Relaxed structures: BaPbPI

Hydrostatic pressure was applied to BaPbPI. The atoms and the lattice relaxed at each pressure.

BaPbPI (Pmm2), unstable to distortion according to a learned potential, relaxed in LDA (SIESTA):
{"group": "Pmm2", "cell": {"a": 4.262, "b": 5.205, "c": 7.993}, "sites": [["Ba", "1d", 0.5, 0.5, 0.1201], ["I", "1b", 0, 0.5, 0.8056], ["P", "1c", 0.5, 0, 0.3128], ["Pb", "1a", 0, 0, 0.5252]]}

BaPbPI (Pmm2), at 0.5 GPa, relaxed in PBE (GPAW):
{"group": "Pmm2", "cell": {"a": 4.347, "b": 5.193, "c": 8.394}, "sites": [["Ba", "1d", 0.5, 0.5, 0.1187], ["I", "1b", 0, 0.5, 0.8142], ["P", "1c", 0.5, 0, 0.3162], ["Pb", "1a", 0, 0, 0.5147]]}

BaPbPI (Pmm2), at 0.5 GPa, relaxed in LDA (SIESTA):
{"group": "Pmm2", "cell": {"a": 4.22, "b": 5.18, "c": 7.934}, "sites": [["Ba", "1d", 0.5, 0.5, 0.1204], ["I", "1b", 0, 0.5, 0.8033], ["P", "1c", 0.5, 0, 0.3126], ["Pb", "1a", 0, 0, 0.5274]]}

BaPbPI (Pmm2), at 1 GPa, relaxed in PBE (GPAW):
{"group": "Pmm2", "cell": {"a": 4.304, "b": 5.136, "c": 8.343}, "sites": [["Ba", "1d", 0.5, 0.5, 0.1181], ["I", "1b", 0, 0.5, 0.8114], ["P", "1c", 0.5, 0, 0.3168], ["Pb", "1a", 0, 0, 0.5174]]}

BaPbPI (Pmm2), at 1 GPa, relaxed in LDA (SIESTA):
{"group": "Pmm2", "cell": {"a": 4.18, "b": 5.122, "c": 7.94}, "sites": [["Ba", "1d", 0.5, 0.5, 0.1196], ["I", "1b", 0, 0.5, 0.8025], ["P", "1c", 0.5, 0, 0.3132], ["Pb", "1a", 0, 0, 0.5285]]}

BaPbPI (Pmm2), at 1.5 GPa, relaxed in PBE (GPAW):
{"group": "Pmm2", "cell": {"a": 4.262, "b": 5.075, "c": 8.322}, "sites": [["Ba", "1d", 0.5, 0.5, 0.1173], ["I", "1b", 0, 0.5, 0.8097], ["P", "1c", 0.5, 0, 0.3175], ["Pb", "1a", 0, 0, 0.5193]]}

BaPbPI (Pmm2), at 1.5 GPa, relaxed in LDA (SIESTA):
{"group": "Pmm2", "cell": {"a": 4.143, "b": 5.049, "c": 7.976}, "sites": [["Ba", "1d", 0.5, 0.5, 0.1183], ["I", "1b", 0, 0.5, 0.8026], ["P", "1c", 0.5, 0, 0.3142], ["Pb", "1a", 0, 0, 0.5288]]}

BaPbPI (Pmm2), at 2 GPa, relaxed in PBE (GPAW):
{"group": "Pmm2", "cell": {"a": 4.223, "b": 5.006, "c": 8.328}, "sites": [["Ba", "1d", 0.5, 0.5, 0.1163], ["I", "1b", 0, 0.5, 0.8088], ["P", "1c", 0.5, 0, 0.3183], ["Pb", "1a", 0, 0, 0.5204]]}

BaPbPI (Pmm2), at 2 GPa, relaxed in LDA (SIESTA):
{"group": "Pmm2", "cell": {"a": 4.107, "b": 4.924, "c": 8.091}, "sites": [["Ba", "1d", 0.5, 0.5, 0.1155], ["I", "1b", 0, 0.5, 0.8042], ["P", "1c", 0.5, 0, 0.3162], ["Pb", "1a", 0, 0, 0.5278]]}
